Relaxed structures from a DFT study of the etch step (*N)2GeF2 + HF(g) → (*N)GeF3···*NH (HF adding across the Ge-N back bond; once the site has reacted with 1 HF; Ge in place of the reacting Si atom; the site also has a dative bond to *NH2) on β-Si3N4(0001) with 6.0 NH2 and 6.0 NH per nm²

They can include metastable forms and reference structures, such as a clean host or a free molecule. Learned potentials proposed many of the starting structures, and made any amorphous part.

A slab (F3GeH45N68Si44), relaxed in r2SCAN+rVV10 with the first 60 atoms held:
161
Lattice="13.1581 0 0 -6.5791 11.3953 0 0 0 25" pbc="T T F"
H 10.907 0.976 6
H 6.859 1.361 6
H 1.971 1.461 6
H 4.328 4.775 6
H 0.28 5.159 6
H 8.55 5.26 6
H -2.251 8.573 6
H 6.859 8.958 6
H 1.971 9.058 6
H 4.546 1.866 6.36
H -0.657 2.727 6.36
H 9.269 3.005 6.359
H -2.033 5.664 6.36
H 5.922 6.525 6.36
H 2.689 6.803 6.359
H 4.546 9.463 6.36
H -0.657 10.323 6.36
H -3.89 10.602 6.359
N 8.772 0 7.197
Si 10.487 0.212 7.197
Si 7.731 1.379 7.197
Si 1.52 2.207 7.197
N -0.203 2.392 7.197
N 4.609 2.426 7.197
N 8.752 2.779 7.197
N 2.193 3.798 7.197
Si 3.908 4.011 7.197
Si 1.152 5.177 7.197
Si 8.099 6.006 7.197
N -1.97 6.225 7.197
N 6.376 6.191 7.197
N 2.173 6.577 7.197
N -4.386 7.597 7.197
Si -2.672 7.809 7.197
Si 7.731 8.975 7.197
Si 1.52 9.804 7.197
N -0.203 9.989 7.197
N 4.609 10.023 7.197
N -4.406 10.375 7.197
N 4.386 0 8.649
N 10.985 1.02 8.649
N 1.97 1.372 8.649
N 6.783 1.406 8.649
Si 5.059 1.591 8.649
Si -1.152 2.42 8.649
Si 9.251 3.586 8.649
N -2.193 3.799 8.649
N 4.406 4.818 8.649
N 0.203 5.205 8.649
N 8.549 5.171 8.649
Si -1.52 5.389 8.649
Si 5.427 6.218 8.649
Si 2.672 7.384 8.649
N 4.386 7.597 8.649
N -2.173 8.617 8.649
N 1.97 8.969 8.649
N 6.782 9.003 8.649
Si 5.059 9.188 8.649
Si -1.152 10.017 8.649
Si -3.908 11.183 8.649
Si 10.496 0.191 10.102
Si 7.742 1.38 10.094
N -0.225 2.408 10.105
N 4.625 2.422 10.087
N 8.755 2.785 10.086
Si 3.912 3.996 10.1
Si 1.163 5.172 10.101
Si 8.08 6.014 10.096
N -1.952 6.225 10.083
N 6.355 6.19 10.092
N 2.177 6.583 10.093
N -4.384 7.595 10.117
Si -2.666 7.808 10.102
Si 7.744 8.987 10.098
Si 1.502 9.805 10.099
N -0.217 9.99 10.091
N 4.627 10.011 10.096
N -4.382 10.378 10.094
N 2.201 11.391 10.124
Si 1.507 2.17 10.171
N 2.192 3.778 10.185
N 6.812 1.411 11.546
Si 5.095 1.588 11.537
Si -1.252 2.442 11.483
Si 9.204 3.616 11.538
N 4.389 4.822 11.549
N 8.495 5.175 11.549
Si -1.518 5.409 11.54
Si 2.674 7.415 11.539
N -2.16 8.593 11.55
N 4.402 0.016 11.618
N 10.991 0.996 11.572
N 1.886 1.322 11.634
N 10.916 3.835 11.584
N 0.216 5.179 11.562
Si 5.415 6.219 11.552
N 4.387 7.603 11.637
N 1.948 8.976 11.551
N 6.805 8.997 11.55
Si 5.094 9.183 11.555
Si -1.17 10.004 11.553
Si -3.896 11.182 11.569
N 4.635 2.485 12.909
N 8.742 2.726 12.92
N 6.403 6.212 12.946
N -2.008 6.265 12.92
N 2.175 6.541 12.921
N -0.16 10.013 12.933
N 4.561 10.032 12.931
N -4.273 10.205 12.908
Si 10.468 0.189 13.035
Si 7.72 1.358 13.018
N -0.387 2.588 13.007
Si 3.965 4.027 13.011
Si 1.129 5.222 13.027
Si 8.101 5.998 13.021
Si -2.695 7.837 13.035
Si 7.747 8.948 13.015
Si 1.53 9.8 13.021
N 8.765 7.567 13.148
N 2.187 11.393 13.171
N 2.201 3.795 13.336
Ge 1.363 1.852 13.424
H -0.439 3.549 13.356
H 4.222 1.848 13.59
H -2.385 5.639 13.627
H 2.897 6.538 13.639
H 6.081 6.914 13.613
H 4.211 9.395 13.642
H -0.518 10.657 13.635
H -0.998 2.099 13.695
H 9.391 2.875 13.684
H -4.093 10.706 13.769
F 0.421 0.379 13.873
F 2.815 1.156 14.263
N 6.747 1.298 14.436
H 2.18 3.797 14.363
N 4.361 4.918 14.435
N 0.186 5.167 14.444
N 8.656 5.164 14.432
N 6.756 8.89 14.426
N 2.086 8.978 14.433
N 10.98 1.007 14.479
H 5.331 5.183 14.537
N -2.16 8.471 14.541
H 6.074 2.026 14.621
H -0.526 5.85 14.639
H 1.727 8.057 14.635
H -1.181 8.727 14.563
H 6.223 9.728 14.609
H 8.206 4.297 14.685
H 11.848 0.697 14.901
H -2.698 9.23 14.934
F 0.964 2.504 15.138
H 10.276 1.183 15.178
H 0.316 4.459 15.153
H 8.769 5.764 15.237
H 7.186 0.956 15.277
H 3.988 4.574 15.31
H 7.275 8.623 15.253
H 2.117 9.546 15.268

A slab (F3GeH45N68Si44), relaxed in r2SCAN+rVV10 with the first 60 atoms held:
161
Lattice="13.1581 0 0 -6.5791 11.3953 0 0 0 25" pbc="T T F"
H 10.907 0.976 6
H 6.859 1.361 6
H 1.971 1.461 6
H 4.328 4.775 6
H 0.28 5.159 6
H 8.55 5.26 6
H -2.251 8.573 6
H 6.859 8.958 6
H 1.971 9.058 6
H 4.546 1.866 6.36
H -0.657 2.727 6.36
H 9.268 3.005 6.359
H -2.033 5.664 6.36
H 5.922 6.525 6.36
H 2.69 6.803 6.359
H 4.546 9.463 6.36
H -0.657 10.323 6.36
H -3.89 10.602 6.359
N 8.772 0 7.197
Si 10.487 0.212 7.197
Si 7.731 1.378 7.197
Si 1.52 2.207 7.197
N -0.203 2.392 7.197
N 4.609 2.426 7.197
N 8.752 2.779 7.197
N 2.193 3.798 7.197
Si 3.908 4.011 7.197
Si 1.152 5.177 7.197
Si 8.099 6.006 7.197
N -1.97 6.225 7.197
N 6.376 6.19 7.197
N 2.173 6.577 7.197
N -4.386 7.597 7.197
Si -2.672 7.809 7.197
Si 7.731 8.975 7.197
Si 1.52 9.804 7.197
N -0.203 9.989 7.197
N 4.609 10.023 7.197
N -4.406 10.375 7.197
N 4.386 0 8.649
N 10.985 1.02 8.649
N 1.97 1.372 8.649
N 6.782 1.406 8.649
Si 5.059 1.591 8.649
Si -1.152 2.42 8.649
Si 9.251 3.586 8.649
N -2.193 3.798 8.649
N 4.406 4.818 8.649
N 0.203 5.205 8.649
N 8.549 5.171 8.649
Si -1.52 5.39 8.649
Si 5.427 6.218 8.649
Si 2.672 7.384 8.649
N 4.386 7.597 8.649
N -2.173 8.617 8.649
N 1.97 8.969 8.649
N 6.782 9.003 8.649
Si 5.059 9.188 8.649
Si -1.152 10.017 8.649
Si -3.908 11.183 8.649
N 8.787 -0.001 10.133
Si 10.505 0.198 10.112
Si 7.746 1.383 10.096
Si 1.5 2.21 10.116
N -0.227 2.406 10.118
N 4.607 2.414 10.089
N 8.759 2.788 10.09
N 2.193 3.78 10.149
Si 3.913 4.004 10.107
Si 1.155 5.181 10.11
Si 8.072 6.008 10.099
N -1.952 6.233 10.08
N 6.348 6.183 10.098
N 2.177 6.583 10.091
N 8.769 7.588 10.115
Si -2.672 7.809 10.1
Si 7.739 8.972 10.098
Si 1.511 9.803 10.104
N -0.211 9.994 10.09
N 4.628 10.014 10.098
N -4.37 10.356 10.091
N 6.816 1.422 11.549
Si 5.105 1.612 11.547
Si -1.241 2.474 11.523
Si 9.207 3.626 11.541
Si -1.507 5.427 11.541
N -2.185 8.621 11.545
N 6.801 9.007 11.549
N 4.414 0.029 11.616
N 11.022 1.003 11.586
N 1.773 1.238 11.592
N 10.916 3.854 11.583
N 4.373 4.805 11.562
N 0.211 5.191 11.563
N 8.494 5.181 11.552
Si 5.401 6.192 11.565
Si 2.67 7.397 11.552
N 4.386 7.593 11.638
N 1.952 8.969 11.554
Si 5.086 9.171 11.554
Si -1.157 10.007 11.551
Si -3.845 11.125 11.563
H 0.865 0.763 11.69
N 4.595 2.478 12.907
N 8.752 2.729 12.921
N 6.403 6.201 12.949
N -2.018 6.289 12.909
N 2.187 6.513 12.927
N -0.154 10.018 12.929
N 4.57 10.034 12.93
N -4.31 10.244 12.931
Si 10.472 0.19 13.044
Si 7.727 1.365 13.023
Si 3.854 4.006 13.032
Si 1.152 5.167 13.043
Si 8.098 6.008 13.024
Si -2.702 7.852 13.035
Si 7.733 8.955 13.022
Si 1.537 9.799 13.022
N -0.416 2.643 13.085
N 8.757 7.585 13.14
N 8.769 0.001 13.168
N 2.152 3.773 13.241
H -0.545 3.607 13.432
H 4.222 1.836 13.603
H -2.346 5.663 13.639
H 2.931 6.484 13.624
H 6.046 6.85 13.648
H 4.22 9.4 13.645
H -0.515 10.653 13.639
H -1.042 2.119 13.735
H 9.356 2.928 13.708
Ge 1.372 2.156 13.773
H -4.252 10.823 13.763
F 0.525 0.55 13.979
F 2.808 1.287 14.423
N 6.747 1.314 14.434
N 4.303 4.908 14.435
N 0.115 5.173 14.407
N 8.66 5.184 14.437
N 6.754 8.921 14.436
N 2.093 8.976 14.427
N 10.985 0.978 14.498
N -2.175 8.498 14.535
H 6.065 2.037 14.604
H 5.28 5.085 14.609
H -0.496 5.948 14.604
H 1.783 8.031 14.596
H -1.187 8.708 14.58
H 6.204 9.748 14.616
H 8.173 4.349 14.727
H 11.858 0.684 14.919
H -2.688 9.291 14.894
H 10.287 1.175 15.197
H 0.407 4.648 15.221
H 8.819 5.796 15.226
H 7.179 0.984 15.283
H 3.816 4.626 15.275
H 7.273 8.661 15.265
H 2.11 9.52 15.277
F 0.863 2.65 15.41

A slab (F3GeH45N68Si44), relaxed in r2SCAN+rVV10 with the first 60 atoms held:
161
Lattice="13.1581 0 0 -6.5791 11.3953 0 0 0 25" pbc="T T F"
H 10.907 0.976 6
H 6.859 1.361 6
H 1.971 1.461 6
H 4.328 4.775 6
H 0.28 5.159 6
H 8.55 5.26 6
H -2.251 8.573 6
H 6.859 8.958 6
H 1.971 9.058 6
H 4.546 1.866 6.36
H -0.657 2.727 6.36
H 9.269 3.005 6.359
H -2.033 5.664 6.36
H 5.922 6.525 6.36
H 2.689 6.803 6.359
H 4.546 9.463 6.36
H -0.657 10.323 6.36
H -3.89 10.602 6.359
N 8.772 0 7.197
Si 10.487 0.212 7.197
Si 7.731 1.379 7.197
Si 1.52 2.207 7.197
N -0.203 2.392 7.197
N 4.609 2.426 7.197
N 8.752 2.779 7.197
N 2.193 3.798 7.197
Si 3.908 4.011 7.197
Si 1.152 5.177 7.197
Si 8.099 6.006 7.197
N -1.97 6.225 7.197
N 6.376 6.191 7.197
N 2.173 6.577 7.197
N -4.386 7.597 7.197
Si -2.672 7.809 7.197
Si 7.731 8.975 7.197
Si 1.52 9.804 7.197
N -0.203 9.989 7.197
N 4.609 10.023 7.197
N -4.406 10.375 7.197
N 4.386 0 8.649
N 10.985 1.02 8.649
N 1.97 1.372 8.649
N 6.783 1.406 8.649
Si 5.059 1.591 8.649
Si -1.152 2.42 8.649
Si 9.251 3.586 8.649
N -2.193 3.799 8.649
N 4.406 4.818 8.649
N 0.203 5.205 8.649
N 8.549 5.171 8.649
Si -1.52 5.389 8.649
Si 5.427 6.218 8.649
Si 2.672 7.384 8.649
N 4.386 7.597 8.649
N -2.173 8.617 8.649
N 1.97 8.969 8.649
N 6.782 9.003 8.649
Si 5.059 9.188 8.649
Si -1.152 10.017 8.649
Si -3.908 11.183 8.649
N 8.812 0.007 10.144
Si 10.546 0.22 10.146
Si 7.759 1.38 10.091
Si 1.411 2.241 10.069
N -0.279 2.351 10.127
N 4.598 2.405 10.092
N 8.74 2.797 10.078
Si 3.907 3.999 10.105
Si 1.147 5.192 10.117
Si 8.083 6.01 10.091
N 6.363 6.196 10.081
N -1.93 6.256 10.075
N 2.186 6.576 10.087
N -4.379 7.591 10.116
Si -2.664 7.81 10.099
Si 7.734 8.955 10.092
Si 1.533 9.812 10.106
N -0.2 9.99 10.089
N 4.634 10.012 10.092
N -4.382 10.353 10.089
N 2.184 3.779 10.187
N 6.818 1.4 11.541
Si 5.122 1.593 11.526
Si 9.205 3.637 11.523
N 10.907 3.89 11.488
N 4.413 4.808 11.549
N 8.489 5.195 11.547
Si -1.5 5.427 11.528
Si 5.426 6.206 11.539
Si 2.67 7.389 11.547
N 6.803 8.995 11.544
Si 5.082 9.143 11.52
Si -3.796 11.039 11.546
N 4.435 0.001 11.641
N 1.859 1.211 11.592
N 0.229 5.262 11.58
N 4.386 7.571 11.6
N -2.199 8.635 11.556
N 1.951 8.96 11.556
Si -1.122 9.986 11.555
H 0.933 0.767 11.697
N 11.064 0.939 11.684
Si -1.336 2.49 11.875
F 0.23 2.811 12.406
N 4.57 2.479 12.867
N 8.761 2.746 12.907
N 6.419 6.231 12.925
N -2.007 6.283 12.913
N 2.211 6.495 12.928
N 4.56 9.928 12.912
N -0.144 9.991 12.948
N -4.434 10.313 12.938
Si 7.769 1.375 12.998
Si 8.112 6.015 13.021
Si -2.691 7.839 13.043
Si 7.701 8.942 13.03
Si 1.553 9.791 13.033
Si 10.498 0.082 13.139
Si 3.989 4.076 13.051
Si 1.149 5.166 13.061
N 8.764 7.604 13.167
N 2.196 11.385 13.159
Ge 1.918 2.08 13.328
N 2.284 3.839 13.351
H 9.64 2.7 13.489
H -2.42 5.66 13.606
H 6.052 6.876 13.622
H 4.232 9.274 13.616
H -0.503 10.653 13.633
H 4.626 1.915 13.706
N 11.373 2.723 13.668
H 2.91 6.561 13.661
H -4.012 10.652 13.793
H -1.578 3.698 13.861
F 0.634 1.347 14.269
H -1.179 2.234 14.309
F 3.006 1.195 14.416
N 6.759 1.334 14.415
N 8.683 5.19 14.41
N 6.733 8.882 14.449
N 2.098 8.976 14.442
H 8.522 4.204 14.539
N 4.507 4.884 14.47
N 0.166 5.158 14.456
N -2.189 8.533 14.527
H 5.479 5.105 14.613
H -0.5 5.898 14.616
H -1.245 8.884 14.594
H 6.05 9.599 14.636
H 6.353 2.211 14.714
H 1.717 8.086 14.717
N 10.929 0.282 14.809
H 11.926 0.301 14.993
H -2.826 9.105 15.057
H 7.218 0.898 15.204
H 2.379 9.551 15.222
H 10.527 1.089 15.268
H 4.028 4.621 15.318
H 0.546 4.773 15.306
H 8.803 5.709 15.266
H 7.222 8.602 15.287

A slab (F3GeH45N68Si44), relaxed in r2SCAN+rVV10 with the first 60 atoms held:
161
Lattice="13.1581 0 0 -6.5791 11.3953 0 0 0 25" pbc="T T F"
H 10.907 0.976 6
H 6.859 1.361 6
H 1.971 1.461 6
H 4.328 4.775 6
H 0.28 5.159 6
H 8.55 5.26 6
H -2.251 8.573 6
H 6.859 8.958 6
H 1.971 9.058 6
H 4.546 1.866 6.36
H -0.657 2.727 6.36
H 9.269 3.005 6.359
H -2.033 5.664 6.36
H 5.922 6.525 6.36
H 2.689 6.803 6.359
H 4.546 9.463 6.36
H -0.657 10.323 6.36
H -3.89 10.602 6.359
N 8.772 0 7.197
Si 10.487 0.212 7.197
Si 7.731 1.379 7.197
Si 1.52 2.207 7.197
N -0.203 2.392 7.197
N 4.609 2.426 7.197
N 8.752 2.779 7.197
N 2.193 3.798 7.197
Si 3.908 4.011 7.197
Si 1.152 5.177 7.197
Si 8.099 6.006 7.197
N -1.97 6.225 7.197
N 6.376 6.191 7.197
N 2.173 6.577 7.197
N -4.386 7.597 7.197
Si -2.672 7.809 7.197
Si 7.731 8.975 7.197
Si 1.52 9.804 7.197
N -0.203 9.989 7.197
N 4.609 10.023 7.197
N -4.406 10.375 7.197
N 4.386 0 8.649
N 10.985 1.02 8.649
N 1.97 1.372 8.649
N 6.783 1.406 8.649
Si 5.059 1.591 8.649
Si -1.152 2.42 8.649
Si 9.251 3.586 8.649
N -2.193 3.799 8.649
N 4.406 4.818 8.649
N 0.203 5.205 8.649
N 8.549 5.171 8.649
Si -1.52 5.389 8.649
Si 5.427 6.218 8.649
Si 2.672 7.384 8.649
N 4.386 7.597 8.649
N -2.173 8.617 8.649
N 1.97 8.969 8.649
N 6.782 9.003 8.649
Si 5.059 9.188 8.649
Si -1.152 10.017 8.649
Si -3.908 11.183 8.649
Si 10.547 0.22 10.149
Si 7.759 1.38 10.094
Si 1.411 2.24 10.068
N -0.28 2.349 10.127
N 4.602 2.406 10.093
N 8.741 2.795 10.077
Si 3.908 3.998 10.105
Si 1.147 5.191 10.116
Si 8.083 6.008 10.093
N 6.363 6.194 10.081
N -1.929 6.26 10.072
N 2.188 6.573 10.084
N -4.381 7.591 10.118
Si -2.665 7.811 10.098
Si 7.733 8.956 10.092
Si 1.532 9.81 10.106
N -0.201 9.991 10.089
N 4.635 10.013 10.091
N -4.382 10.353 10.089
N 8.813 0.005 10.152
N 2.183 3.778 10.187
N 6.823 1.4 11.548
Si 5.127 1.595 11.529
Si 9.208 3.636 11.523
N -2.248 3.895 11.466
N 8.485 5.192 11.55
Si -1.5 5.43 11.524
Si 5.427 6.201 11.538
Si 2.673 7.382 11.542
N 6.8 8.998 11.544
Si 5.078 9.14 11.519
Si -3.797 11.042 11.545
N 4.433 0.006 11.637
N 1.854 1.21 11.591
N 4.414 4.803 11.551
N 0.231 5.272 11.581
N 4.388 7.567 11.594
N -2.2 8.635 11.556
N 1.941 8.948 11.557
Si -1.128 9.989 11.554
H 0.928 0.762 11.687
N 11.069 0.943 11.695
Si -1.334 2.501 11.874
F 0.241 2.825 12.394
N 4.579 2.476 12.873
N 8.786 2.737 12.905
N 6.417 6.233 12.925
N -2.012 6.281 12.911
N 2.228 6.489 12.929
N 4.525 9.922 12.899
N -0.154 10.008 12.947
N -4.429 10.31 12.935
Si 7.78 1.382 13.008
Si 8.109 6.01 13.027
Si -2.695 7.838 13.043
Si 7.701 8.942 13.028
Si 1.54 9.786 13.025
Si 10.489 0.091 13.136
Si 3.989 4.068 13.053
Si 1.154 5.167 13.06
N 8.759 7.602 13.171
N 2.189 11.371 13.178
Ge 1.886 2.083 13.326
N 2.283 3.837 13.352
H 9.691 2.71 13.478
N 11.367 2.773 13.637
H -2.425 5.653 13.599
H 2.961 6.508 13.634
H 6.045 6.87 13.625
H 4.219 9.266 13.611
H -0.495 10.697 13.616
H 4.601 1.903 13.707
H -1.509 3.725 13.848
H -4.021 10.66 13.792
F 0.599 1.336 14.247
F 2.979 1.202 14.413
N 6.765 1.346 14.423
H 11.809 2.235 14.362
N 8.666 5.187 14.415
N 2.062 8.938 14.441
N 6.722 8.91 14.441
H 8.577 4.191 14.532
N 4.501 4.888 14.468
N 0.17 5.173 14.454
N -2.185 8.53 14.526
H 5.475 5.097 14.617
H -0.501 5.91 14.608
H 1.721 7.992 14.552
H -1.246 8.898 14.565
H 6.084 9.674 14.604
H 6.334 2.225 14.68
N 10.895 0.436 14.802
H 11.88 0.456 15.037
H -2.819 9.118 15.044
H 7.278 1 15.225
H 4.021 4.622 15.316
H 0.538 4.782 15.306
H 8.861 5.699 15.26
H 7.21 8.648 15.286
H 1.921 9.461 15.295
H 3.877 11.112 15.368
